Relaxed structures: Fm-3m Pt(111) on P6/mmm YCu5(0001)

3 cells of Pt(111) on 1 of YCu5(0001), with [11-2] along [11-20]; the film is strained by +3.6% and +3.6% in the plane and −4.2% along its normal. The learned potential PET-MAD placed the film on the substrate, for up to three pairs of terminations. DFT then relaxed up to 6 Å on each side of the interface, with the rest of the substrate held and the rest of the film rigid, and the same atoms of each slab alone.

The strained slab of Fm-3m Pt(111) alone (Pt18), relaxed in r2SCAN+rVV10:
18
Lattice="4.9949 0 0 -2.4974 4.3257 0 0 0 24" pbc="T T F"
Pt 0.816 1.412 6.616
Pt 3.313 2.854 6.616
Pt 0.816 4.296 6.616
Pt 2.485 1.42 8.803
Pt -0.012 2.862 8.803
Pt 2.485 4.304 8.803
Pt 4.156 1.43 10.941
Pt 1.658 2.872 10.941
Pt -0.839 4.314 10.941
Pt 0.826 1.43 13.079
Pt 3.323 2.872 13.079
Pt 0.826 4.314 13.079
Pt 2.492 1.432 15.23
Pt -0.006 2.874 15.23
Pt 2.492 4.316 15.23
Pt 4.157 1.435 17.416
Pt 1.66 2.877 17.416
Pt -0.838 4.319 17.416

The interface (Cu15Pt18Y3), relaxed in r2SCAN+rVV10:
36
Lattice="4.9949 0 0 -2.4974 4.3257 0 0 0 36" pbc="T T F"
Cu 2.495 1.444 6.579
Cu 0 2.886 6.578
Y 4.992 0.001 6.807
Cu 2.497 0 8.593
Cu -1.249 2.163 8.594
Cu 1.25 2.164 8.595
Y 0 0.001 10.644
Cu 2.499 1.443 10.594
Cu 0 2.884 10.595
Cu 2.495 0.001 12.591
Cu 1.247 2.163 12.589
Cu 3.745 2.163 12.591
Cu 2.492 1.444 14.559
Cu -0.002 2.884 14.559
Y 4.991 0.001 14.908
Cu 1.238 2.153 16.569
Cu 3.733 2.174 16.565
Cu 0.008 4.325 16.565
Pt 4.99 0.002 17.852
Pt 2.492 1.439 18.667
Pt -0.009 2.883 18.667
Pt 4.177 1.387 20.758
Pt 1.68 2.922 20.762
Pt -0.899 4.317 20.757
Pt 0.817 1.427 22.941
Pt 3.317 2.874 22.942
Pt 0.82 4.316 22.942
Pt 2.487 1.436 25.084
Pt -0.011 2.878 25.084
Pt 2.487 4.32 25.084
Pt 4.153 1.439 27.235
Pt 1.655 2.881 27.235
Pt -0.842 4.322 27.235
Pt 0.823 1.441 29.421
Pt 3.321 2.883 29.421
Pt 0.823 4.325 29.421
